Relaxed structures: Mg3Sb2As2P2

A uniaxial stress strained Mg3Sb2As2P2 along [010]. Positive strain is tensile. Indices refer to the conventional cell of the ordered crystal (Cmm2). On the cubic axes of the simpler crystal in which As and P aren't told apart, [010] is of the type <110>. The atoms and the rest of the lattice relaxed, so that the only stress is the imposed one.

Mg3Sb2As2P2 (Cmm2), relaxed in r2SCAN (VASP):
{"group": "Cmm2", "cell": {"a": 8.706, "b": 8.86, "c": 6.234}, "sites": [["As", "4e", 0, 0.2512, 0.2475], ["Mg", "2a", 0, 0, 0.5038], ["Mg", "4c", 0.25, 0.25, 0.9845], ["P", "4d", 0.2462, 0, 0.7521], ["Sb", "2a", 0, 0, 0.0058], ["Sb", "2b", 0, 0.5, 0.522]]}

Mg3Sb2As2P2 (Cmm2), -0.5% uniaxial strain along [010], relaxed in r2SCAN (VASP):
{"group": "Cmm2", "cell": {"a": 8.724, "b": 8.815, "c": 6.244}, "sites": [["As", "4e", 0, 0.2518, 0.2473], ["Mg", "2a", 0, 0, 0.503], ["Mg", "4c", 0.25, 0.25, 0.9856], ["P", "4d", 0.2458, 0, 0.7518], ["Sb", "2a", 0, 0, 0.004], ["Sb", "2b", 0, 0.5, 0.5235]]}

Mg3Sb2As2P2 (Cmm2), -0.5% uniaxial strain along [010], relaxed in PBEsol (VASP):
{"group": "Cmm2", "cell": {"a": 8.691, "b": 8.795, "c": 6.229}, "sites": [["As", "4e", 0, 0.2537, 0.2487], ["Mg", "2a", 0, 0, 0.5032], ["Mg", "4c", 0.25, 0.25, 0.9841], ["P", "4d", 0.2462, 0, 0.7509], ["Sb", "2a", 0, 0, 0.0054], ["Sb", "2b", 0, 0.5, 0.5239]]}

Mg3Sb2As2P2 (Cmm2), +0.5% uniaxial strain along [010], relaxed in r2SCAN (VASP):
{"group": "Cmm2", "cell": {"a": 8.689, "b": 8.904, "c": 6.225}, "sites": [["As", "4e", 0, 0.2506, 0.2477], ["Mg", "2a", 0, 0, 0.5045], ["Mg", "4c", 0.25, 0.25, 0.9835], ["P", "4d", 0.2466, 0, 0.7525], ["Sb", "2a", 0, 0, 0.0075], ["Sb", "2b", 0, 0.5, 0.5205]]}

Mg3Sb2As2P2 (Cmm2), +0.5% uniaxial strain along [010], relaxed in PBEsol (VASP):
{"group": "Cmm2", "cell": {"a": 8.652, "b": 8.884, "c": 6.21}, "sites": [["As", "4e", 0, 0.2525, 0.2494], ["Mg", "2a", 0, 0, 0.5047], ["Mg", "4c", 0.25, 0.25, 0.982], ["P", "4d", 0.2472, 0, 0.7518], ["Sb", "2a", 0, 0, 0.0087], ["Sb", "2b", 0, 0.5, 0.5202]]}

Mg3Sb2As2P2 (Cmm2), +1% uniaxial strain along [010], relaxed in r2SCAN (VASP):
{"group": "Cmm2", "cell": {"a": 8.672, "b": 8.948, "c": 6.214}, "sites": [["As", "4e", 0, 0.25, 0.2479], ["Mg", "2a", 0, 0, 0.5052], ["Mg", "4c", 0.25, 0.25, 0.9826], ["P", "4d", 0.2471, 0, 0.7528], ["Sb", "2a", 0, 0, 0.0092], ["Sb", "2b", 0, 0.5, 0.519]]}

Mg3Sb2As2P2 (Cmm2), +1% uniaxial strain along [010], relaxed in PBEsol (VASP):
{"group": "Cmm2", "cell": {"a": 8.633, "b": 8.928, "c": 6.199}, "sites": [["As", "4e", 0, 0.2518, 0.2497], ["Mg", "2a", 0, 0, 0.5054], ["Mg", "4c", 0.25, 0.25, 0.9809], ["P", "4d", 0.2477, 0, 0.7522], ["Sb", "2a", 0, 0, 0.0104], ["Sb", "2b", 0, 0.5, 0.5184]]}

Mg3Sb2As2P2 (Cmm2), +1% uniaxial strain along [010], other dimensions held, relaxed in r2SCAN (VASP):
{"group": "Cmm2", "cell": {"a": 8.705, "b": 8.948, "c": 6.236}, "sites": [["As", "4e", 0, 0.25, 0.2473], ["Mg", "2a", 0, 0, 0.505], ["Mg", "4c", 0.25, 0.25, 0.983], ["P", "4d", 0.2467, 0, 0.7528], ["Sb", "2a", 0, 0, 0.0085], ["Sb", "2b", 0, 0.5, 0.5202]]}

Mg3Sb2As2P2 (Cmm2), +1% uniaxial strain along [010], other dimensions held, relaxed in PBEsol (VASP):
{"group": "Cmm2", "cell": {"a": 8.671, "b": 8.928, "c": 6.22}, "sites": [["As", "4e", 0, 0.2518, 0.2491], ["Mg", "2a", 0, 0, 0.5052], ["Mg", "4c", 0.25, 0.25, 0.9816], ["P", "4d", 0.2472, 0, 0.7522], ["Sb", "2a", 0, 0, 0.0095], ["Sb", "2b", 0, 0.5, 0.5196]]}
